Relaxed point defects in TaVO5 (P21/c)

Each is one defect in a periodic cell, named by the atoms that it adds and removes. Nearby atoms may have rearranged, and its site needn't be the most stable one. Unless it was free, the lattice is the bulk crystal's, which may come from another functional.

One interstitial H atom (HO80Ta16V16, charge +1), loosely relaxed in r2SCAN+rVV10:
113
Lattice="0 10.9128 0 6.7777 0 11.8867 6.942 0 -11.8225" pbc="T T T"
O 7.507 2.98 -9.884
O 7.479 8.444 -9.94
Ta 6.327 6.839 -9.468
Ta 6.346 1.379 -9.444
O 5.393 5.23 -9.057
O 5.384 10.684 -9.071
O 7.385 6.755 -7.786
O 7.361 1.212 -7.748
V 8.634 1.488 -6.624
V 8.636 6.99 -6.643
O 4.891 4.28 -6.494
O 4.911 9.739 -6.484
O 8.543 3.052 -5.959
O 8.54 8.546 -5.951
O 8.48 5.792 -5.399
O 8.52 0.441 -5.253
V 4.941 4.002 -4.799
V 4.953 9.464 -4.785
O 4.335 2.454 -4.456
O 4.346 7.915 -4.441
O 6.589 4.098 -4.261
Ta 8.531 4.231 -4.255
O 10.5 4.164 -4.338
O 6.596 9.581 -4.252
O 10.512 9.624 -4.341
Ta 8.548 9.573 -4.173
H 8.568 1.641 -4.056
O 4.024 5.183 -4
O 4.022 10.642 -3.998
Ta 2.871 1.342 -3.532
Ta 2.875 6.8 -3.533
O 8.59 2.348 -3.355
O 1.925 2.954 -3.153
O 8.6 7.943 -3.193
O 1.916 8.406 -3.163
O 8.579 5.166 -2.632
O 8.589 10.688 -2.628
O 3.91 1.464 -1.87
O 3.905 6.93 -1.869
O 10.611 1.381 -1.596
Ta 8.652 6.835 -1.648
O 10.606 6.81 -1.621
Ta 8.664 1.34 -1.525
O 6.695 1.47 -1.475
O 6.683 6.884 -1.505
O 12.867 5.188 -1.392
O 12.864 10.643 -1.389
V 12.241 6.731 -1.059
V 12.255 1.278 -1.047
V 5.165 1.272 -0.704
V 5.165 6.724 -0.711
O 1.422 3.892 -0.568
O 1.441 9.365 -0.587
O 8.733 3.058 -0.536
O 8.713 8.446 -0.428
O 5.066 5.179 -0.01
O 5.091 10.635 -0.008
O 8.669 0.287 0.11
O 8.661 5.748 0.088
O 4.988 2.452 0.501
O 5.025 7.916 0.491
O 12.263 7.003 0.641
O 12.296 1.553 0.651
V 8.568 4.189 0.75
V 8.564 9.609 0.802
V 1.472 4.171 1.127
V 1.47 9.632 1.108
O 0.858 0.265 1.463
O 7.053 3.988 1.519
O 0.845 5.716 1.463
O 7.058 9.453 1.574
O 3.11 4.102 1.668
Ta 5.063 4.071 1.718
O 3.106 9.535 1.665
Ta 5.05 9.523 1.719
O 9.819 3.961 1.911
O 9.819 9.403 1.941
O 5.143 0.235 2.719
O 5.153 5.689 2.727
O 11.808 2.501 3.221
O 11.804 7.957 3.225
O 5.116 2.965 3.256
O 5.118 8.421 3.256
Ta 10.845 4.106 3.596
Ta 10.863 9.567 3.623
O 9.701 5.718 4.045
O 9.699 0.258 4.057
Ta 5.191 1.34 4.255
O 7.141 1.355 4.321
Ta 5.205 6.801 4.261
O 7.15 6.816 4.318
O 3.193 1.277 4.413
O 3.198 6.781 4.411
O 9.393 2.992 4.51
O 9.403 8.45 4.53
V 8.781 1.444 4.858
V 8.79 6.9 4.86
O 5.213 5.193 5.492
O 5.224 10.646 5.485
O 5.169 2.455 5.987
O 5.189 7.91 5.989
O 8.832 1.169 6.553
O 8.84 6.614 6.552
V 5.082 3.998 6.693
V 5.089 9.457 6.688
O 6.346 4.196 7.849
O 6.348 9.664 7.845
O 8.331 0.225 9.13
O 8.338 5.679 9.136
Ta 7.386 4.072 9.514
Ta 7.38 9.528 9.507
O 6.238 2.458 9.984
O 6.227 7.92 9.986

One interstitial H atom (HO80Ta16V16, charge -1), relaxed in r2SCAN+rVV10:
113
Lattice="0 10.9128 0 6.7777 0 11.8867 6.942 0 -11.8225" pbc="T T T"
O 7.496 3.015 -9.881
O 7.527 8.455 -9.846
Ta 6.303 1.398 -9.559
Ta 6.363 6.841 -9.406
O 5.395 5.238 -9.052
O 5.399 10.695 -9.037
O 7.363 1.269 -7.788
O 7.35 6.708 -7.726
V 8.591 1.454 -6.638
V 8.635 6.899 -6.581
O 4.921 4.284 -6.478
O 4.93 9.664 -6.476
O 8.473 2.996 -5.906
O 8.549 8.448 -5.888
O 8.456 0.249 -5.423
O 8.478 5.721 -5.387
V 4.927 4.021 -4.779
V 4.94 9.427 -4.776
O 4.317 2.467 -4.456
O 10.5 4.139 -4.365
O 4.313 7.892 -4.406
O 10.517 9.596 -4.353
Ta 8.515 4.044 -4.163
O 6.544 4.148 -4.208
O 6.565 9.56 -4.192
Ta 8.53 9.603 -4.171
O 3.969 10.62 -4.056
O 3.957 5.189 -4.014
Ta 2.907 1.342 -3.487
Ta 2.813 6.791 -3.509
O 8.606 7.948 -3.19
O 8.542 2.497 -3.136
O 1.931 2.931 -3.054
O 1.888 8.419 -3.105
O 8.615 5.208 -2.652
O 8.658 10.644 -2.607
O 10.77 1.427 -2.452
O 4.05 1.401 -1.924
O 3.858 6.9 -1.844
Ta 8.639 6.833 -1.679
Ta 9.002 1.352 -1.615
O 10.598 6.846 -1.554
O 6.654 6.864 -1.554
O 6.851 1.446 -1.453
O 12.729 10.669 -1.48
O 12.846 5.218 -1.403
V 12.035 1.273 -1.197
V 12.239 6.758 -1.035
V 5.342 1.232 -0.749
V 5.16 6.695 -0.729
O 1.304 9.395 -0.552
O 8.915 2.993 -0.451
O 1.414 3.958 -0.54
H 10.501 1.21 -0.372
O 8.662 8.416 -0.395
O 5.082 5.15 -0.021
O 5.244 10.595 -0.021
O 8.615 0.23 0.074
O 8.632 5.725 0.069
O 5.075 2.424 0.456
O 5.062 7.886 0.475
O 12.341 1.5 0.616
V 8.609 4.174 0.748
O 12.345 7.018 0.662
V 8.555 9.612 0.803
V 1.477 9.638 1.142
V 1.497 4.187 1.158
O 0.914 0.274 1.536
O 7.086 3.937 1.503
O 0.915 5.742 1.534
O 3.146 9.526 1.561
O 3.143 4.032 1.66
Ta 5.103 4.008 1.681
O 7.083 9.433 1.671
Ta 5.104 9.509 1.698
O 9.863 9.451 1.925
O 9.832 4.035 1.951
O 5.119 0.21 2.716
O 5.176 5.637 2.71
O 11.798 2.513 3.211
O 5.151 2.93 3.237
O 11.807 7.959 3.224
O 5.078 8.377 3.228
Ta 10.862 4.106 3.621
Ta 10.864 9.576 3.607
O 9.711 0.246 4.137
O 9.706 5.717 4.125
Ta 5.166 6.755 4.234
Ta 5.157 1.317 4.256
O 7.134 1.32 4.343
O 7.134 6.804 4.309
O 3.189 1.311 4.406
O 3.202 6.695 4.423
O 9.388 2.986 4.511
O 9.382 8.452 4.5
V 8.765 1.446 4.894
V 8.76 6.915 4.87
O 5.252 5.158 5.496
O 5.205 10.606 5.455
O 5.174 2.422 5.978
O 5.185 7.882 5.972
O 8.808 1.228 6.595
O 8.774 6.685 6.577
V 5.078 3.96 6.693
V 5.078 9.427 6.671
O 6.363 9.667 7.81
O 6.345 4.131 7.862
O 8.281 5.669 9.134
O 8.334 0.237 9.174
Ta 7.337 4.033 9.549
Ta 7.337 9.561 9.503
O 6.186 7.95 9.967
O 6.164 2.523 10.1
